Orthorhombic LiCd3Ti4Al4Ga4 from first principles

This crystal was modelled from MgTiGa2 (P4/mmm; itself a constructed crystal) by replacing Mg by Cd, then making a 2 + 2 superlattice of Ga and Al (100) planes, then replacing 25% of the Cd by Li in an ordered pattern.

Method
r2SCAN: meta-GGA DFT (our DFT code), gave the structure
HSE06: hybrid DFT (our DFT code), relaxed for itself
MACE-MPA-0: machine-learned potential, relaxed for itself

Computing times, on virtual CPUs of a shared AMD EPYC server
Method | k-points | One run
r2SCAN (our DFT code) | 6×6×6 | 3 min on 1 CPU
r2SCAN (VASP) | 6×6×6 | not given
r2SCAN-L (VASP) | 6×6×6 | not given
r2SCAN+SOC (our DFT code) | 6×6×6 | 3.6 min on 4 CPUs
HISS (our DFT code) | 6×6×6 | 2.2 min on 12 CPUs
HSE06 (our DFT code) | 6×6×6 | 93 s on 12 CPUs
MACE-MPA-0 | n/a | under 1 s on 1 CPU
One run is the wall time to compute the 16-atom cell from scratch, at fixed geometry with those k-points, plus any analysis of its bands, orbitals and charges, which differs between methods.

HSE06 tends to make a metal's bands too wide and its moments too large, so a GGA is often nearer to measurement. The density of states is a broadened average over interpolated bands, and can be 20% or more from the value at the Fermi level itself.

Structure
The crystal is orthorhombic (Fmm2). Its primitive cell in extended XYZ format, in Å:
16
Lattice="-4.0862 3.9338 0 4.0862 3.9338 0 0 -3.9338 -8.1413" pbc="T T T"
Li 0 0 -0.015
Cd 0 0 -8.132
Cd 0 0 -4.11
Cd 0 3.934 -4.037
Ti -2.051 0 -6.102
Ti 2.051 0 -6.102
Ti 2.051 3.934 -2.052
Ti -2.051 3.934 -2.052
Al -2.043 1.967 -8.139
Al 2.043 1.967 -8.139
Al 0 -2.024 -6.173
Al 0 2.024 -6.173
Ga 2.043 1.967 -4.091
Ga -2.043 1.967 -4.091
Ga 0 5.972 -1.932
Ga 0 1.895 -1.932

Stability
At 0 K, MACE-MPA-0 finds no imaginary vibration in a supercell of 64 atoms.

Properties
Formation energy (eV/atom): r2SCAN gives −0.280, HSE06 gives −0.274, MACE-MPA-0 gives −0.247
Volume per atom (Å³): r2SCAN gives 16.36, HSE06 gives 16.39, MACE-MPA-0 gives 16.48
Bulk modulus (GPa): MACE-MPA-0 gives 94
Density of states within 0.4 eV of E_F (states/eV per atom): r2SCAN gives 0.35, HSE06 gives 0.28

It has no band gap in r2SCAN, and the states at the Fermi level are mainly Ti d. It has none in HISS or HSE06 either.